Relaxed structures from a DFT study of these cases:
- a Si dangling bond (backed by three Si, a model of the Pb1 centre) with added SH near the interface of Si4O5N2 on Si(001)
- a Si dangling bond (backed by three Si, a model of the Pb1 centre) near the interface of Si4O5N2 on Si(001)

They can include metastable forms and reference structures, such as a clean host or a free molecule. Learned potentials proposed many of the starting structures, and made any amorphous part.

A periodic cell (H6N22O54SSi154), relaxed in r2SCAN:
237
Lattice="11.5491 0 0 0 11.5491 0 -0.5436 -0.5228 28.8671" pbc="T T T"
O 10.831 7.193 0.092
H 0.423 9.041 0.187
O 3.329 11.377 0.369
O 0.394 11.458 0.403
Si 10.297 11.445 0.513
Si 9.288 3.838 0.558
O 5.123 6.054 0.608
Si 4.966 11.265 0.63
Si 2.202 3.562 0.659
Si 4.591 7.577 0.687
Si 5.199 3.302 0.815
Si 9.425 7.414 0.976
Si 1.874 11.357 1.178
Si 2.338 7.693 1.274
Si 9.546 1.802 1.82
O 5.649 8.118 1.799
Si 9.585 9.562 1.948
Si 5.461 5.249 2.041
Si 1.77 5.54 2.016
Si 5.505 1.481 2.134
Si 9.365 5.507 2.231
Si 1.862 1.851 2.26
Si 5.584 9.694 2.297
Si 1.892 9.526 2.612
Si 7.587 1.744 3.28
Si 11.359 1.879 3.411
Si 7.383 5.615 3.425
Si 11.391 5.57 3.433
Si 7.66 9.668 3.402
Si 3.641 5.587 3.507
Si 3.726 1.756 3.646
Si 11.334 9.476 3.567
Si 3.805 9.621 3.853
Si 7.511 7.621 4.714
Si 11.362 -0.067 4.805
Si 7.608 -0.045 4.832
Si 7.499 3.668 4.752
Si 11.357 7.503 4.831
Si 3.71 3.716 4.928
Si 11.377 3.716 4.867
Si 3.723 7.526 4.903
Si 3.702 -0.033 5.116
Si 9.489 -0.077 6.221
Si 1.75 3.697 6.241
Si 5.652 3.697 6.237
Si 9.418 3.718 6.178
Si 1.745 7.547 6.196
Si 9.412 7.541 6.155
Si 5.663 7.564 6.208
Si 1.687 -0.095 6.258
Si 5.707 -0.084 6.27
Si 1.718 9.491 7.539
Si 9.452 9.495 7.521
Si 1.733 1.797 7.621
Si 5.652 1.802 7.629
Si 9.46 1.818 7.595
Si 1.754 5.64 7.587
Si 5.666 5.642 7.579
Si 9.425 5.642 7.56
Si 5.632 9.499 7.567
Si 3.689 1.768 8.931
Si 3.706 5.645 8.927
Si 11.364 5.644 8.937
Si 3.657 9.509 8.877
Si 7.55 9.503 8.925
Si 11.367 9.499 8.91
Si 7.554 1.788 8.978
Si 11.376 1.796 8.971
Si 7.547 5.642 8.975
Si 3.665 -0.156 10.289
Si -0.168 -0.148 10.319
Si 7.532 -0.145 10.334
Si -0.165 3.71 10.307
Si 3.692 3.69 10.271
Si 7.535 3.702 10.308
Si -0.166 7.601 10.28
Si 3.667 7.61 10.261
Si 7.542 7.598 10.296
Si 1.779 3.669 11.646
Si 5.602 3.696 11.644
Si 9.451 3.657 11.637
Si 9.473 7.618 11.64
Si 5.588 7.671 11.618
Si 1.77 -0.161 11.692
Si 5.568 -0.151 11.668
Si 9.464 -0.144 11.692
Si 1.754 7.57 11.662
Si 9.489 5.627 12.855
Si 5.54 5.707 12.857
Si 5.564 1.764 13.024
Si 1.76 5.597 12.969
Si 1.75 1.763 13.066
Si 9.449 1.768 13.067
Si 1.808 9.472 13.085
Si 5.617 9.533 13.117
Si 9.454 9.505 13.084
Si 7.52 5.781 14.049
Si -0.207 5.443 14.258
Si 3.696 5.68 14.315
Si -0.179 1.712 14.449
Si 7.481 1.726 14.387
Si 3.676 1.815 14.444
Si -0.147 9.426 14.405
Si 3.714 9.465 14.533
Si 7.558 9.632 14.519
Si 7.324 3.86 15.286
Si -0.123 7.369 15.531
Si 7.526 7.556 15.593
Si 3.61 3.811 15.749
Si -0.184 -0.234 15.817
Si 3.734 -0.098 15.824
Si -0.264 3.614 15.843
Si 3.73 7.478 15.877
Si 7.618 -0.012 16.065
Si 9.061 3.855 16.747
Si 5.62 4.445 16.803
Si 9.484 7.087 16.769
Si 5.773 6.799 16.943
Si 1.682 6.877 16.931
Si 1.746 0.172 17.032
H 1.73 1.67 17.05
Si 1.703 4.368 17.071
Si 5.577 -0.046 17.321
N 9.277 5.429 17.395
Si 9.676 -0.043 17.481
O 8.298 2.762 17.787
O 1.363 7.843 18.229
O 5.357 10.103 18.216
N 5.646 1.338 18.44
O 6.034 3.951 18.351
N 9.77 7.625 18.412
O 10.233 1.115 18.537
O 6.263 6.975 18.503
O 9.468 10.226 18.461
Si 6.895 2.597 18.615
O 1.99 3.694 18.55
Si 9.692 5.995 18.933
Si 1.839 -0.067 19.366
O 11.127 5.42 19.427
Si 9.379 8.925 19.419
N 3.554 -0.118 19.623
O 3.406 8.653 19.571
Si 4.421 9.924 19.559
Si 1.796 8.361 19.691
Si 4.535 1.307 19.803
Si 7.124 7.047 19.877
Si 10.86 1.314 20.041
N 1.038 1.473 19.956
Si 1.92 3.021 20.03
N 7.791 8.649 20.008
O 7.396 2.313 20.119
N 8.465 5.898 20.099
N 1.175 9.977 20.054
N 3.478 2.508 20.582
O 1.337 7.082 20.671
O 7.551 -0.314 20.792
Si 0.429 5.676 20.794
O 10.36 9.013 20.762
O 5.407 9.687 20.818
O 10.59 -0.018 20.908
O 10.141 2.493 20.902
H 6.134 6.816 20.928
O 1.313 4.276 20.964
Si 7.013 9.731 21.064
Si 7.042 1.168 21.238
Si -0.115 10.182 21.177
N 5.362 1.141 21.356
Si 8.988 5.617 21.705
N 10.72 5.822 21.987
H 2.893 0.502 22.094
Si 3.872 1.592 22.085
O 8.591 4.136 22.22
Si 9.24 2.659 22.266
O 7.996 1.624 22.46
O 8.091 6.681 22.535
O 7.328 9.266 22.598
O 0.532 10.366 22.661
O 5.649 7.421 23.346
Si 7.235 7.809 23.304
O 10.162 2.448 23.569
O 3.936 2.023 23.658
H 1.141 4.633 23.706
Si 10.935 6.15 23.664
O 10.795 7.758 23.91
H 6.984 4.417 24.247
Si 0.992 10.873 24.157
N 0.82 5.42 24.257
O 3.235 8.098 24.262
O 2.502 -0.093 24.373
O 9.632 5.548 24.443
O 0.04 0.539 24.615
Si 4.699 7.503 24.653
Si 3.574 1.008 24.922
Si 10.474 1.652 24.938
N 7.837 7.735 24.907
N 7.058 4.94 25.108
N 0.844 9.447 25.095
Si 10.854 8.719 25.224
O 4.56 6.011 25.322
Si 8.344 6.055 25.288
O 4.916 0.243 25.414
O 9.776 9.914 25.367
Si 2.189 8.481 25.466
O 9.193 0.909 25.597
N 5.375 8.584 25.817
Si 1.326 5.508 25.907
O 11.007 2.746 25.986
Si 7.055 8.804 26.031
N 7.274 10.528 26.041
Si 5.688 5.129 26.121
O 1.822 7.031 26.094
O 3.024 1.906 26.151
Si 8.906 10.993 26.23
O 2.45 4.424 26.348
O 10.707 7.778 26.514
O 2.974 9.39 26.542
Si 5.93 -0.098 26.654
N 5.077 3.652 26.764
N 8.79 6.042 26.925
Si 3.385 3.265 26.999
N -0.003 5.216 26.978
Si 4.43 9.096 27.145
O 6.476 1.286 27.303
Si -0.389 3.582 27.351
O 6.221 6.022 27.382
Si 10.39 6.423 27.352
O 7.453 8.332 27.54
O 9.284 10.974 27.817
Si 6.071 2.754 27.907
Si 7.576 6.736 27.925
N 5.087 10.521 27.874
O 0.728 2.808 28.211
O 4.266 7.898 28.208
O 9.897 3.57 28.327
O 7.43 3.446 28.45
S 1.068 8.309 28.481
N 3.19 3.001 28.725

A periodic cell (H6N22O54SSi154, charge +1, net moment 1 μB), relaxed in r2SCAN:
237
Lattice="11.5491 0 0 0 11.5491 0 -0.5436 -0.5228 28.8671" pbc="T T T"
O 10.847 7.201 0.08
O 3.309 11.35 0.375
O 0.409 11.535 0.403
Si 10.31 11.459 0.504
Si 9.288 3.844 0.55
O 5.149 6.039 0.605
Si 4.962 11.271 0.628
Si 2.209 3.565 0.651
Si 4.624 7.561 0.678
Si 5.202 3.296 0.807
Si 9.441 7.425 0.964
Si 1.863 11.426 1.199
Si 2.377 7.63 1.307
Si 9.543 1.807 1.814
O 5.676 8.116 1.786
Si 9.599 9.572 1.929
Si 5.478 5.236 2.044
Si 5.504 1.482 2.137
Si 1.769 5.516 2.058
Si 9.371 5.516 2.219
Si 1.866 1.896 2.299
Si 5.61 9.692 2.286
Si 1.877 9.525 2.571
Si 7.591 1.744 3.277
Si 11.346 1.884 3.416
Si 7.395 5.612 3.423
Si 11.379 5.563 3.447
Si 7.681 9.669 3.394
Si 3.661 5.574 3.516
Si 11.33 9.467 3.551
Si 3.74 1.771 3.659
Si 3.822 9.608 3.82
Si 7.516 7.623 4.705
Si 11.37 -0.072 4.797
Si 7.612 -0.049 4.825
Si 7.503 3.667 4.752
Si 11.36 7.501 4.831
Si 3.718 3.719 4.949
Si 11.372 3.713 4.88
Si 3.716 7.523 4.895
Si 3.685 -0.043 5.095
Si 9.491 -0.086 6.213
Si 1.75 3.696 6.246
Si 5.662 3.698 6.242
Si 9.415 3.715 6.184
Si 1.744 7.546 6.195
Si 9.412 7.543 6.152
Si 5.667 7.574 6.197
Si 1.683 -0.103 6.256
Si 5.705 -0.101 6.251
Si 1.718 9.487 7.539
Si 9.452 9.492 7.518
Si 1.736 1.794 7.62
Si 5.643 1.792 7.616
Si 9.464 1.811 7.589
Si 1.753 5.64 7.587
Si 5.66 5.648 7.572
Si 9.424 5.642 7.557
Si 5.628 9.497 7.565
Si 3.689 1.762 8.93
Si 3.706 5.647 8.925
Si 11.362 5.644 8.935
Si 3.656 9.506 8.877
Si 7.549 9.502 8.922
Si 11.366 9.496 8.909
Si 7.551 1.771 8.965
Si 11.376 1.788 8.967
Si 7.544 5.648 8.967
Si -0.168 -0.153 10.317
Si 3.664 -0.159 10.289
Si 7.529 -0.15 10.332
Si -0.166 3.707 10.3
Si 3.691 3.689 10.266
Si 7.527 3.697 10.289
Si -0.168 7.599 10.278
Si 3.663 7.608 10.261
Si 7.537 7.597 10.293
Si 9.446 3.65 11.625
Si 1.778 3.665 11.641
Si 5.601 3.693 11.638
Si 9.47 7.617 11.637
Si 5.585 7.67 11.617
Si 1.768 -0.165 11.692
Si 5.567 -0.155 11.668
Si 9.463 -0.149 11.689
Si 1.752 7.569 11.661
Si 9.482 5.621 12.845
Si 5.536 5.704 12.852
Si 5.563 1.763 13.02
Si 1.755 5.594 12.963
Si 1.749 1.761 13.062
Si 9.446 1.765 13.06
Si 1.805 9.469 13.084
Si 5.615 9.531 13.117
Si 9.451 9.502 13.082
Si 7.516 5.777 14.046
Si -0.212 5.436 14.252
Si 3.692 5.676 14.312
Si -0.181 1.709 14.445
Si 7.481 1.723 14.384
Si 3.674 1.813 14.442
Si -0.15 9.423 14.404
Si 3.712 9.463 14.532
Si 7.555 9.63 14.519
Si 7.32 3.856 15.282
Si -0.128 7.363 15.525
Si 7.523 7.553 15.59
Si 3.608 3.808 15.746
Si -0.186 -0.237 15.813
Si 3.733 -0.1 15.822
Si -0.267 3.611 15.838
Si 3.727 7.475 15.874
Si 7.618 -0.014 16.063
Si 9.058 3.85 16.745
Si 5.619 4.442 16.8
Si 9.481 7.082 16.768
Si 5.771 6.797 16.943
Si 1.678 6.875 16.928
Si 1.744 0.171 17.03
H 1.725 1.669 17.042
Si 1.701 4.366 17.069
Si 5.575 -0.048 17.32
N 9.273 5.425 17.394
Si 9.676 -0.046 17.481
O 8.295 2.756 17.781
O 1.358 7.842 18.223
O 5.355 10.1 18.21
O 6.034 3.949 18.346
N 5.645 1.336 18.438
N 9.767 7.621 18.409
O 10.233 1.11 18.537
O 1.986 3.692 18.547
O 6.263 6.971 18.501
O 9.467 10.222 18.456
Si 6.894 2.594 18.613
Si 9.689 5.991 18.932
Si 1.838 -0.068 19.365
O 11.124 5.416 19.425
Si 9.379 8.922 19.416
N 3.554 -0.119 19.619
O 3.405 8.651 19.563
Si 4.419 9.922 19.554
Si 1.795 8.361 19.685
Si 4.534 1.304 19.801
Si 7.123 7.047 19.876
Si 10.86 1.311 20.041
N 1.038 1.472 19.953
Si 1.919 3.02 20.028
N 7.79 8.647 20.005
O 7.395 2.313 20.118
N 8.465 5.898 20.102
N 1.175 9.976 20.051
N 3.477 2.507 20.579
O 1.337 7.081 20.666
O 7.55 -0.314 20.79
Si 0.43 5.676 20.787
O 10.36 9.01 20.758
O 5.405 9.686 20.813
O 10.594 -0.019 20.914
O 10.14 2.491 20.899
H 6.133 6.816 20.928
O 1.317 4.279 20.962
Si 7.011 9.732 21.058
Si 7.042 1.168 21.236
Si -0.115 10.178 21.175
N 5.362 1.139 21.355
Si 8.991 5.615 21.705
N 10.726 5.824 21.988
H 2.892 0.501 22.096
Si 3.871 1.592 22.081
O 8.597 4.136 22.226
Si 9.242 2.657 22.264
O 7.996 1.624 22.459
O 8.09 6.673 22.545
O 7.323 9.264 22.594
O 0.536 10.353 22.663
O 5.642 7.424 23.348
Si 7.231 7.808 23.298
O 10.166 2.444 23.566
O 3.933 2.025 23.656
H 1.296 4.815 23.666
Si 10.939 6.17 23.66
O 10.772 7.782 23.886
H 6.987 4.416 24.246
Si 0.996 10.867 24.153
N 0.835 5.476 24.279
O 3.221 8.082 24.292
O 2.505 -0.1 24.382
O 9.65 5.56 24.456
O 0.041 0.528 24.616
Si 4.697 7.5 24.656
Si 3.571 1.012 24.917
Si 10.48 1.648 24.93
N 7.831 7.737 24.905
N 7.063 4.941 25.107
N 0.844 9.443 25.105
Si 10.848 8.721 25.21
O 4.561 6.011 25.328
Si 8.347 6.06 25.28
O 4.913 0.25 25.421
O 9.771 9.912 25.371
Si 2.18 8.476 25.489
O 9.197 0.913 25.598
N 5.372 8.592 25.814
Si 1.329 5.53 25.931
O 11.021 2.737 25.983
Si 7.056 8.81 26.025
N 7.274 10.534 26.044
O 3.021 1.915 26.147
Si 5.695 5.131 26.12
O 1.82 7.055 26.19
Si 8.908 10.999 26.227
O 2.455 4.442 26.361
O 10.721 7.759 26.488
O 2.962 9.391 26.578
Si 5.934 -0.089 26.651
N 5.08 3.656 26.764
N 8.784 6.047 26.922
Si 3.388 3.271 26.99
N -0.007 5.213 26.981
Si 4.444 9.102 27.143
O 6.487 1.29 27.306
Si -0.391 3.577 27.342
Si 10.382 6.419 27.338
O 6.219 6.028 27.384
O 7.445 8.338 27.54
O 9.292 10.974 27.814
Si 6.074 2.756 27.901
Si 7.575 6.743 27.921
N 5.084 10.531 27.877
O 0.721 2.812 28.222
O 4.263 7.911 28.216
H 1.969 8.866 28.232
O 9.888 3.561 28.311
O 7.422 3.458 28.459
N 3.192 3.001 28.723
S 0.844 8.27 28.661

A periodic cell (H6N22O54SSi154, charge +2), relaxed in r2SCAN:
237
Lattice="11.5491 0 0 0 11.5491 0 -0.5436 -0.5228 28.8671" pbc="T T T"
O 10.849 7.202 0.084
O 0.41 -0.005 0.411
O 3.315 11.358 0.39
Si 9.287 3.849 0.547
Si 10.31 11.466 0.502
Si 2.209 3.563 0.648
O 5.148 6.038 0.609
Si 4.968 11.279 0.625
Si 4.629 7.562 0.674
Si 5.202 3.294 0.801
Si 9.443 7.428 0.961
Si 1.863 11.431 1.2
Si 2.379 7.63 1.298
Si 9.544 1.813 1.819
O 5.679 8.118 1.785
Si 9.601 9.576 1.933
Si 5.48 5.234 2.044
Si 5.509 1.487 2.144
Si 1.773 5.519 2.067
Si 9.375 5.519 2.22
Si 1.864 1.901 2.309
Si 5.616 9.691 2.288
Si 1.878 9.522 2.57
Si 7.595 1.745 3.281
Si 11.346 1.886 3.42
Si 7.399 5.608 3.423
Si 11.38 5.56 3.448
Si 7.686 9.668 3.397
Si 3.665 5.569 3.518
Si 11.334 9.468 3.553
Si 3.743 1.772 3.659
Si 3.826 9.601 3.817
Si 7.518 7.622 4.705
Si 11.375 -0.072 4.803
Si 7.614 -0.049 4.829
Si 7.505 3.667 4.756
Si 11.363 7.5 4.832
Si 11.374 3.714 4.886
Si 3.718 7.52 4.898
Si 3.718 3.718 4.955
Si 3.684 -0.047 5.094
Si 5.707 -0.105 6.25
Si 9.493 -0.089 6.214
Si 1.752 3.694 6.249
Si 5.665 3.697 6.243
Si 9.418 3.714 6.186
Si 1.747 7.544 6.195
Si 9.414 7.542 6.151
Si 5.671 7.576 6.197
Si 1.687 -0.106 6.26
Si 1.722 9.483 7.542
Si 9.454 9.49 7.518
Si 1.741 1.793 7.623
Si 5.641 1.791 7.615
Si 9.468 1.81 7.589
Si 1.753 5.639 7.588
Si 5.657 5.648 7.569
Si 9.427 5.642 7.555
Si 5.627 9.496 7.566
Si 3.692 1.758 8.933
Si 3.707 5.646 8.925
Si 11.364 5.643 8.934
Si 3.66 9.503 8.88
Si 7.551 9.501 8.92
Si 11.368 9.493 8.908
Si 7.554 1.764 8.96
Si 11.379 1.781 8.966
Si 7.546 5.648 8.962
Si -0.165 -0.157 10.315
Si 3.665 -0.161 10.291
Si 7.53 -0.152 10.329
Si -0.164 3.704 10.294
Si 3.691 3.689 10.264
Si 7.525 3.696 10.281
Si -0.168 7.596 10.275
Si 3.663 7.604 10.261
Si 7.533 7.595 10.288
Si 9.448 3.644 11.618
Si 1.778 3.661 11.639
Si 5.603 3.689 11.636
Si 9.47 7.615 11.633
Si 5.587 7.667 11.618
Si 1.768 -0.168 11.693
Si 5.57 -0.159 11.67
Si 9.465 -0.155 11.684
Si 1.752 7.568 11.66
Si 9.479 5.618 12.835
Si 5.53 5.699 12.849
Si 5.563 1.762 13.019
Si 1.753 5.593 12.957
Si 1.749 1.758 13.058
Si 9.447 1.759 13.053
Si 1.805 9.467 13.084
Si 5.613 9.527 13.117
Si 9.449 9.499 13.077
Si 7.517 5.772 14.046
Si -0.214 5.433 14.25
Si 3.687 5.673 14.313
Si -0.182 1.704 14.445
Si 7.484 1.717 14.385
Si 3.674 1.809 14.443
Si -0.153 9.42 14.404
Si 3.711 9.461 14.533
Si 7.556 9.627 14.518
Si 7.313 3.851 15.278
Si -0.129 7.36 15.522
Si 7.52 7.55 15.586
Si 3.604 3.804 15.744
Si -0.186 -0.24 15.812
Si 3.73 -0.103 15.823
Si -0.266 3.608 15.831
Si 3.725 7.474 15.873
Si 7.617 -0.018 16.063
Si 9.054 3.847 16.749
Si 5.616 4.441 16.802
Si 9.48 7.077 16.772
Si 5.77 6.798 16.945
Si 1.674 6.874 16.932
Si 1.742 0.168 17.035
H 1.717 1.667 17.033
Si 1.699 4.364 17.073
Si 5.573 -0.049 17.324
N 9.272 5.42 17.392
Si 9.679 -0.047 17.487
O 8.291 2.753 17.776
O 1.353 7.844 18.221
O 5.353 10.097 18.207
O 6.034 3.947 18.342
N 5.642 1.335 18.436
N 9.763 7.618 18.407
O 10.231 1.111 18.536
O 1.984 3.685 18.544
O 6.267 6.969 18.499
O 9.468 10.216 18.451
Si 6.891 2.591 18.616
Si 9.686 5.989 18.936
Si 1.837 -0.07 19.371
O 11.123 5.415 19.422
Si 9.377 8.92 19.419
N 3.553 -0.121 19.616
O 3.403 8.648 19.556
Si 4.418 9.919 19.554
Si 1.794 8.359 19.686
Si 4.532 1.303 19.804
Si 7.121 7.046 19.88
Si 10.858 1.309 20.045
N 1.036 1.47 19.953
Si 1.918 3.018 20.031
N 7.789 8.646 20.005
O 7.394 2.312 20.117
N 8.462 5.896 20.103
N 1.174 9.975 20.052
N 3.476 2.505 20.579
O 1.336 7.078 20.662
O 7.548 -0.315 20.786
Si 0.427 5.675 20.787
O 10.361 9.006 20.756
O 5.404 9.683 20.811
O 10.591 -0.024 20.91
O 10.138 2.49 20.898
H 6.127 6.816 20.928
O 1.315 4.278 20.959
Si 7.01 9.732 21.059
Si 7.042 1.167 21.238
Si -0.116 10.175 21.177
N 5.361 1.139 21.355
Si 8.989 5.614 21.709
N 10.725 5.825 21.989
H 2.891 0.502 22.096
Si 3.871 1.592 22.083
O 8.596 4.135 22.228
Si 9.241 2.656 22.266
O 7.996 1.623 22.459
O 8.088 6.672 22.546
O 7.324 9.265 22.594
O 0.535 10.352 22.663
O 5.641 7.427 23.349
Si 7.23 7.81 23.298
O 10.167 2.444 23.566
O 3.934 2.026 23.658
H 1.319 4.845 23.664
Si 10.939 6.173 23.661
O 10.766 7.784 23.888
Si 0.997 10.866 24.153
H 6.989 4.413 24.252
N 0.836 5.484 24.283
O 3.219 8.086 24.297
O 2.506 -0.103 24.383
O 9.652 5.56 24.459
O 0.042 0.528 24.615
Si 4.696 7.504 24.656
Si 3.57 1.012 24.917
Si 10.484 1.649 24.929
N 7.83 7.739 24.907
N 7.063 4.943 25.111
N 0.844 9.444 25.108
Si 10.848 8.723 25.211
O 4.561 6.017 25.333
Si 8.347 6.062 25.28
O 4.913 0.253 25.424
O 9.77 9.913 25.377
Si 2.179 8.478 25.494
O 9.201 0.918 25.603
N 5.372 8.599 25.814
Si 1.33 5.536 25.934
O 11.028 2.738 25.981
Si 7.058 8.814 26.025
N 7.276 10.537 26.045
O 3.02 1.914 26.149
Si 5.696 5.136 26.121
O 1.824 7.058 26.204
Si 8.91 11.003 26.226
O 2.454 4.445 26.367
O 10.728 7.763 26.494
Si 5.937 -0.084 26.648
O 2.959 9.393 26.588
N 5.079 3.659 26.765
N 8.784 6.051 26.924
Si 3.388 3.272 26.985
N -0.006 5.215 26.985
Si 4.445 9.107 27.141
O 6.492 1.293 27.308
Si -0.393 3.58 27.338
Si 10.383 6.422 27.338
O 6.218 6.03 27.39
O 7.443 8.343 27.542
O 9.292 10.978 27.818
Si 6.075 2.758 27.896
Si 7.575 6.749 27.919
N 5.085 10.536 27.88
O 0.713 2.815 28.23
O 4.27 7.917 28.219
H 1.965 8.865 28.214
O 9.883 3.559 28.305
O 7.415 3.463 28.47
N 3.191 2.999 28.724
S 0.84 8.287 28.672

A periodic cell (H6N22O54SSi154), relaxed in r2SCAN:
237
Lattice="11.5491 0 0 0 11.5491 0 -0.5436 -0.5228 28.8671" pbc="T T T"
O 10.839 7.183 0.07
O 3.311 11.322 0.363
O 0.419 11.515 0.413
Si 10.325 11.434 0.507
Si 9.294 3.832 0.555
O 5.133 6.053 0.605
Si 4.96 11.256 0.634
Si 2.21 3.577 0.667
Si 4.586 7.571 0.687
Si 5.201 3.303 0.815
Si 9.443 7.416 0.967
Si 1.873 11.387 1.215
Si 2.334 7.694 1.289
Si 9.554 1.793 1.812
O 5.63 8.112 1.814
Si 9.616 9.559 1.938
Si 5.474 5.25 2.04
Si 1.783 5.55 2.036
Si 5.501 1.481 2.132
Si 9.383 5.507 2.222
Si 1.882 1.878 2.284
Si 5.592 9.691 2.303
Si 1.911 9.531 2.618
Si 7.594 1.739 3.273
Si 11.364 1.879 3.411
Si 7.4 5.614 3.419
Si 11.399 5.571 3.441
Si 7.68 9.665 3.389
Si 3.661 5.594 3.515
Si 11.352 9.475 3.566
Si 3.744 1.766 3.665
Si 3.821 9.635 3.866
Si 7.509 3.666 4.747
Si 7.525 7.622 4.708
Si 7.619 -0.05 4.826
Si 11.375 -0.068 4.805
Si 11.369 7.505 4.835
Si 3.728 3.727 4.94
Si 11.386 3.714 4.87
Si 3.737 7.534 4.907
Si 3.718 -0.024 5.131
Si 9.499 -0.077 6.217
Si 1.761 3.7 6.243
Si 5.671 3.702 6.242
Si 9.427 3.717 6.178
Si 1.758 7.548 6.198
Si 9.423 7.543 6.155
Si 5.679 7.568 6.208
Si 1.697 -0.092 6.262
Si 5.726 -0.081 6.275
Si 1.73 9.493 7.54
Si 9.463 9.496 7.52
Si 1.745 1.799 7.623
Si 5.669 1.805 7.633
Si 9.471 1.817 7.594
Si 1.766 5.642 7.588
Si 5.682 5.647 7.581
Si 9.436 5.643 7.559
Si 5.647 9.5 7.569
Si 3.703 1.769 8.931
Si 3.72 5.646 8.927
Si 11.375 5.645 8.937
Si 3.67 9.509 8.876
Si 7.563 9.505 8.928
Si 11.378 9.5 8.91
Si -0.162 1.797 8.971
Si 7.568 1.789 8.982
Si 7.561 5.644 8.978
Si 3.677 -0.155 10.288
Si -0.156 -0.148 10.318
Si 7.544 -0.145 10.335
Si -0.154 3.711 10.307
Si 3.705 3.691 10.271
Si 7.548 3.703 10.31
Si -0.155 7.601 10.28
Si 3.678 7.61 10.261
Si 7.555 7.599 10.298
Si 1.791 3.668 11.645
Si 5.614 3.696 11.644
Si 9.463 3.657 11.639
Si 9.485 7.619 11.642
Si 5.6 7.671 11.618
Si 1.781 -0.161 11.691
Si 5.58 -0.151 11.668
Si 9.477 -0.145 11.693
Si 1.765 7.57 11.661
Si 9.501 5.627 12.856
Si 5.551 5.707 12.856
Si 5.576 1.764 13.024
Si 1.77 5.596 12.968
Si 1.761 1.762 13.065
Si 9.461 1.768 13.068
Si 1.818 9.472 13.084
Si 5.628 9.533 13.117
Si 9.466 9.505 13.085
Si 7.531 5.78 14.048
Si -0.196 5.441 14.257
Si 3.706 5.678 14.313
Si -0.167 1.711 14.449
Si 7.492 1.724 14.386
Si 3.687 1.814 14.443
Si -0.135 9.425 14.405
Si 3.725 9.464 14.531
Si 7.568 9.631 14.519
Si 7.333 3.857 15.284
Si -0.112 7.367 15.53
Si 7.535 7.556 15.592
Si 3.62 3.81 15.748
Si -0.174 -0.235 15.817
Si 3.745 -0.099 15.823
Si -0.253 3.612 15.842
Si 3.739 7.477 15.875
Si 7.629 -0.014 16.065
Si 9.07 3.851 16.745
Si 5.63 4.443 16.801
Si 9.494 7.084 16.767
Si 5.782 6.797 16.94
Si 1.693 6.873 16.929
Si 1.757 0.17 17.031
H 1.741 1.668 17.05
Si 1.714 4.365 17.07
Si 5.586 -0.049 17.32
N 9.284 5.426 17.391
Si 9.685 -0.046 17.481
O 8.307 2.76 17.787
O 1.372 7.84 18.225
O 5.365 10.099 18.213
O 6.043 3.948 18.349
N 5.655 1.335 18.441
N 9.78 7.621 18.411
O 10.24 1.11 18.541
O 2.002 3.69 18.549
O 6.27 6.973 18.501
O 9.478 10.221 18.459
Si 6.904 2.594 18.615
Si 9.699 5.989 18.929
Si 1.847 -0.071 19.363
O 11.135 5.413 19.42
Si 9.389 8.92 19.417
N 3.563 -0.122 19.622
O 3.415 8.648 19.569
Si 4.429 9.92 19.556
Si 1.804 8.357 19.687
Si 4.543 1.302 19.803
Si 7.131 7.044 19.873
Si 10.869 1.309 20.044
N 1.047 1.469 19.955
Si 1.929 3.016 20.029
N 7.8 8.644 20.005
O 7.403 2.311 20.12
N 8.471 5.892 20.095
N 1.184 9.973 20.05
N 3.486 2.502 20.583
O 1.344 7.076 20.666
O 7.559 -0.317 20.788
Si 0.435 5.67 20.786
O 10.369 9.008 20.759
O 5.415 9.683 20.815
O 10.603 -0.023 20.913
O 10.149 2.487 20.905
H 6.14 6.812 20.924
O 1.322 4.272 20.961
Si 7.021 9.728 21.059
Si 7.051 1.165 21.237
Si -0.104 10.175 21.176
N 5.371 1.135 21.357
Si 8.992 5.61 21.701
N 10.725 5.812 21.978
H 2.902 0.494 22.095
Si 3.879 1.585 22.085
O 8.596 4.13 22.221
Si 9.248 2.655 22.269
O 8.005 1.618 22.46
O 8.092 6.675 22.53
O 7.335 9.263 22.594
O 0.55 10.354 22.658
O 5.651 7.422 23.342
Si 7.24 7.805 23.299
O 10.168 2.446 23.573
Si 10.94 6.164 23.65
O 3.941 2.018 23.659
H 1.177 4.681 23.689
O 10.795 7.78 23.85
H 6.978 4.424 24.232
Si 1.004 10.863 24.154
N 0.826 5.443 24.256
O 3.237 8.092 24.27
O 2.512 -0.104 24.381
O 9.642 5.564 24.438
O 0.048 0.528 24.603
Si 4.704 7.499 24.651
Si 3.582 1.004 24.924
Si 10.486 1.643 24.936
N 7.839 7.733 24.902
N 7.06 4.939 25.099
N 0.847 9.436 25.096
Si 10.849 8.713 25.184
O 4.564 6.008 25.319
Si 8.347 6.053 25.282
O 9.778 9.911 25.349
O 4.926 0.242 25.417
Si 2.188 8.468 25.47
O 9.205 0.903 25.599
N 5.38 8.585 25.812
Si 1.327 5.508 25.91
O 11.035 2.726 25.986
Si 7.062 8.802 26.029
N 7.282 10.526 26.047
Si 5.693 5.125 26.117
O 1.824 7.03 26.121
O 3.029 1.902 26.153
Si 8.919 10.986 26.228
O 2.453 4.421 26.34
O 10.685 7.724 26.428
O 2.972 9.377 26.557
Si 5.939 -0.097 26.658
N 5.081 3.649 26.761
N 8.783 6.025 26.921
Si 3.389 3.265 26.997
N -0.003 5.2 26.971
Si 4.446 9.094 27.144
O 6.486 1.286 27.307
Si -0.384 3.569 27.349
Si 10.386 6.407 27.329
O 6.22 6.021 27.378
O 7.456 8.324 27.537
O 9.313 10.953 27.809
Si 6.074 2.753 27.909
Si 7.578 6.727 27.924
N 5.085 10.523 27.875
O 0.725 2.809 28.231
O 4.279 7.906 28.218
H 1.927 8.873 28.216
O 9.885 3.548 28.302
O 7.425 3.451 28.463
S 0.812 8.215 28.566
N 3.192 3.007 28.723
